Relaxed surfaces of ISbTe2Be4 (I-42m)

Miller indices refer to the conventional cell with roughly a = 5.7 Å, c = 11.3 Å. A slab's termination, or an adsorbate's site, needn't be the most stable one. Unless it was free, the lattice is the bulk crystal's, which may come from another functional.

A (101) slab (24 Be, 6 I, 6 Sb and 12 Te atoms), relaxed in r2SCAN+rVV10 with the first 22 atoms held:
48
Lattice="6.9757 0 0 -2.348 10.3784 0 0 0 29.5368" pbc="T T F"
Be 0.119 1.605 11.524
Be 2.433 6.795 11.524
I 4.662 1.032 12.226
I 0 6.221 12.226
Be 3.463 3.225 12.927
Be -1.199 8.414 12.927
Te 1.174 2.587 13.497
Te 3.488 7.776 13.497
Be -0.034 4.578 14.236
Be 2.279 9.767 14.236
Sb 4.662 4.142 14.768
Sb 0 9.331 14.768
Be 1.149 0.94 15.301
Be 3.463 6.129 15.301
Te 5.836 0.508 16.04
Te 1.174 5.697 16.04
Be 4.781 2.637 16.61
Be 0.119 7.826 16.61
I 2.348 2.064 17.311
I 4.662 7.253 17.311
Be 1.149 4.257 18.013
Be 3.463 9.446 18.013
I 4.546 10.303 7.059
Te -1.401 6.618 8.195
Te 3.458 1.487 8.273
Be 5.808 1.646 8.298
Be 0.69 7.354 8.536
Be 4.62 8.758 8.98
Be 2.382 3.218 9.437
Sb 0.038 3.144 9.64
Sb 2.369 8.332 9.706
Be 5.764 5.115 10.137
Be 1.053 10.309 10.13
Te -1.205 9.831 10.922
Te 3.514 4.675 10.961
Te 5.826 3.624 18.595
Te 1.174 8.792 18.599
Be 2.346 0.382 19.378
Be 4.668 5.63 19.424
Sb 2.304 5.305 19.813
Sb -2.289 10.347 19.913
Be 5.563 1.783 20.113
Be 1.071 7.244 20.544
Be 2.723 3.407 20.946
Te 3.552 1.353 21.324
Te -1.14 6.606 21.287
Be 4.373 8.45 21.288
I 2.334 8.152 22.484

A (101) slab (24 Be, 6 I, 6 Sb and 12 Te atoms), relaxed in r2SCAN+rVV10:
48
Lattice="5.6817 0 0 0 12.7421 0 0 0 29.5368" pbc="T T F"
I 0.095 12.659 7.047
Te 2.951 2.443 8.211
Te 0.073 8.871 8.228
Be 4.64 10.961 8.275
Be 1.461 4.074 8.556
Be 1.468 0.616 9.006
Be 4.54 7.27 9.413
Sb 5.517 5.147 9.712
Sb 2.814 11.483 9.66
Be 1.507 9.542 10.071
Be 4.264 3.126 10.162
Te 5.654 1.268 10.907
Te 2.777 7.667 10.974
Be 4.108 12.21 11.527
Be 1.286 5.796 11.558
I 2.776 3.822 12.216
I 5.635 10.211 12.211
Be 1.245 1.816 12.906
Be 4.125 8.262 12.949
Te 2.781 0.016 13.499
Te 5.624 6.399 13.505
Be 4.307 4.475 14.232
Be 1.438 10.843 14.22
Sb 5.619 2.561 14.75
Sb 2.778 8.952 14.786
Be 4.279 0.67 15.317
Be 1.466 7.038 15.305
Te 2.783 5.113 16.032
Te 5.622 11.497 16.037
Be 1.285 3.251 16.588
Be 4.086 9.697 16.631
I 2.794 1.301 17.326
I 5.617 7.691 17.321
Be 4.127 5.717 17.979
Be 1.267 12.045 18.01
Te 5.618 3.846 18.563
Te 2.813 10.245 18.63
Be 1.424 8.387 19.375
Be 4.348 1.971 19.466
Sb 2.676 6.366 19.824
Sb 5.655 0.03 19.877
Be 1.699 4.243 20.124
Be 4.308 10.897 20.53
Be 4.302 7.439 20.981
Be 1.799 0.551 21.262
Te 2.914 2.641 21.309
Te 0.11 9.07 21.326
I 2.935 11.596 22.489

A (110) slab (12 Be, 3 I, 3 Sb and 6 Te atoms), relaxed in r2SCAN+rVV10 with the first 8 atoms held:
24
Lattice="6.9757 0 0 -2.348 6.5687 0 0 0 24.4573" pbc="T T F"
Sb 0 0 11.158
Be -0.119 2.378 11.158
I 2.314 3.284 11.158
Be 2.348 5.88 11.158
Be -1.149 5.724 13.033
Te 3.488 0 13.166
Te -1.174 3.284 13.166
Be 3.513 2.439 13.3
Sb 2.452 3.187 6.752
I -2.339 6.563 7.07
Be 0.433 2.398 7.622
Be 2.516 5.354 7.622
Be 3.553 2.412 8.729
Te -1.169 3.294 9.135
Te 1.133 6.561 9.135
Be -1.155 5.728 9.256
Be 0.012 2.647 15.226
Sb 2.288 3.302 15.161
Be 2.139 5.667 15.226
I -2.341 6.564 15.208
Be 3.721 2.293 16.704
Be -0.764 5.453 16.743
Te -1.119 3.205 17.318
Te 1.233 6.544 17.318

A (101) slab (32 Be, 8 I, 8 Sb and 16 Te atoms), relaxed in r2SCAN+rVV10 with the first 22 atoms held:
64
Lattice="6.9757 0 0 -2.348 10.3784 0 0 0 34.6224" pbc="T T F"
Be -0.034 4.578 14.236
Be 2.279 9.767 14.236
Sb 4.662 4.142 14.768
Sb 0 9.331 14.768
Be 1.149 0.94 15.301
Be 3.463 6.129 15.301
Te 5.836 0.508 16.04
Te 1.174 5.697 16.04
Be 4.781 2.637 16.61
Be 0.119 7.826 16.61
I 2.348 2.064 17.311
I 4.662 7.253 17.311
Be 1.149 4.257 18.013
Be 3.463 9.446 18.013
Te 5.836 3.619 18.583
Te 1.174 8.808 18.583
Be 2.314 0.42 19.321
Be 4.627 5.61 19.321
Sb 2.348 5.174 19.854
Sb -2.314 10.363 19.854
Be 5.811 1.971 20.387
Be 1.149 7.161 20.387
I 4.525 10.29 7.059
Te -1.413 6.619 8.191
Te 3.448 1.485 8.273
Be 5.798 1.641 8.292
Be 0.682 7.338 8.552
Be 4.6 8.748 8.983
Be 2.376 3.219 9.442
Sb 0.03 3.151 9.619
Sb 2.359 8.31 9.732
Be 5.744 5.112 10.126
Be 1.047 10.299 10.12
Te -1.214 9.838 10.908
Te 3.504 4.668 10.978
Be 0.123 1.618 11.497
Be 2.404 6.778 11.573
I 4.658 1.032 12.22
I -0.014 6.219 12.208
Be 3.474 3.202 12.942
Be -1.201 8.435 12.909
Te 1.173 2.585 13.489
Te 3.492 7.777 13.508
Te 3.525 1.535 21.135
Te -1.146 6.735 21.112
Be 2.461 3.662 21.685
Be 4.781 8.872 21.712
I 0.033 3.077 22.416
I 2.363 8.288 22.401
Be -1.161 5.262 23.048
Be 3.506 0.103 23.124
Te 3.517 4.647 23.666
Te -1.13 9.822 23.698
Be 0.041 1.406 24.49
Be 2.355 6.646 24.504
Sb -0.013 6.317 24.864
Sb 4.729 0.998 25.022
Be 3.259 2.817 25.199
Be -1.24 8.25 25.621
Be 0.402 4.429 26.02
Te 1.255 2.387 26.421
Te 3.522 7.621 26.366
Be 2.059 9.466 26.378
I 0.019 9.159 27.565
